Relaxed surfaces of CsSnBi (Cmc21)

Miller indices refer to the conventional cell with roughly a = 4.6 Å, b = 14.0 Å, c = 7.8 Å. A slab's termination, or an adsorbate's site, needn't be the most stable one. Unless it was free, the lattice is the bulk crystal's, which may come from another functional.

A (010) slab (4 Bi, 4 Cs and 4 Sn atoms), relaxed in r2SCAN:
12
Lattice="4.5491 0 0 0 7.7813 0 0 0 29.5735" pbc="T T F"
Cs 0 7.779 8.457
Sn 2.275 2.393 10.338
Bi 2.275 5.398 10.445
Bi 0 1.531 12.118
Sn 0 6.259 12.22
Cs 2.275 3.882 14.377
Cs 2.275 7.772 15.196
Sn 0 2.368 17.354
Bi 0 5.421 17.456
Bi 2.275 1.507 19.128
Sn 2.275 6.284 19.235
Cs 0 3.888 21.117

A (130) slab (10 Bi, 10 Cs and 10 Sn atoms), relaxed in r2SCAN:
30
Lattice="7.7813 0 0 0 9.7849 0 0 0 32.3495" pbc="T T F"
Cs 0.036 5.343 8.137
Bi 2.131 2.044 8.552
Sn 4.047 4.133 9.066
Cs 4.184 9.744 10.969
Bi 6.246 3.24 11.095
Sn 1.511 3.159 11.212
Bi 2.542 6.086 11.309
Sn 5.62 6.115 11.445
Cs 0.23 9.254 11.587
Cs 4.008 3.189 14.295
Sn 1.667 6.297 14.251
Bi 6.413 6.445 14.328
Bi 2.519 9.143 14.727
Sn 5.563 9.281 14.744
Cs 0.096 2.612 14.904
Cs 3.986 6.369 17.446
Sn 1.672 9.486 17.605
Bi 6.41 9.623 17.623
Bi 2.522 2.536 18.021
Sn 5.558 2.684 18.098
Cs 0.118 5.792 18.055
Cs 4.121 9.512 20.763
Sn 1.729 2.866 20.904
Bi 6.433 2.896 21.04
Sn 5.402 5.822 21.138
Bi 2.355 5.741 21.254
Cs 0.293 9.022 21.381
Sn 0.157 4.848 23.283
Bi 6.022 6.937 23.798
Cs 3.927 3.639 24.212

A (041) slab (10 Bi, 10 Cs and 10 Sn atoms), relaxed in r2SCAN with the first 13 atoms held:
30
Lattice="4.5491 0 0 2.2745 17.0697 0 0 0 33.3778" pbc="T T F"
Sn 4.549 13.296 12.651
Bi 4.549 8.939 14.512
Bi 2.275 4.704 14.584
Cs 2.275 15.904 14.758
Cs 2.275 12.015 15.597
Sn 2.275 1.89 15.75
Sn 4.549 6.202 15.848
Bi 4.549 1.845 17.709
Bi 4.549 14.679 17.781
Cs 2.275 8.81 17.955
Cs 2.275 4.921 18.794
Sn 4.549 11.866 18.946
Sn 2.275 16.177 19.044
Cs 4.549 13.041 8.544
Bi 4.549 1.798 8.6
Sn 2.275 3.438 9.368
Sn 2.275 15.969 9.418
Cs 4.549 6.105 11.38
Bi 2.275 11.779 11.407
Bi 4.549 16.04 11.368
Cs 4.549 2.067 12.549
Sn 2.275 8.992 12.543
Bi 4.549 7.641 20.882
Bi 2.275 11.766 20.905
Cs 2.275 1.729 21.067
Cs 4.549 14.61 21.864
Sn 4.549 4.821 22.03
Sn 2.275 9.061 22.214
Bi 2.275 4.438 23.877
Cs 4.549 7.451 24.903

A (110) slab (8 Bi, 8 Cs and 8 Sn atoms), relaxed in r2SCAN:
24
Lattice="7.3727 0 0 0 7.7813 0 0 0 33.4318" pbc="T T F"
Cs 0.21 7.724 8.16
Sn 4.032 1.414 9.308
Bi 3.989 6.367 9.314
Bi 1.857 2.377 11.03
Sn 1.748 5.432 10.978
Cs 5.559 3.922 12.014
Cs 6.349 0.015 12.594
Bi 2.701 6.263 13.716
Sn 2.798 1.493 13.762
Sn 0.332 5.399 15.344
Bi 0.427 2.368 15.383
Cs 4.162 3.897 16.527
Cs 4.97 0.007 16.905
Bi 1.332 6.259 18.049
Sn 1.427 1.509 18.088
Bi 6.431 2.373 19.716
Sn 6.334 5.383 19.67
Cs 2.782 3.905 20.837
Cs 3.572 0.032 21.418
Bi 7.275 6.268 22.402
Sn 0.011 1.542 22.454
Bi 5.142 2.477 24.118
Sn 5.1 5.305 24.124
Cs 1.548 3.833 25.272
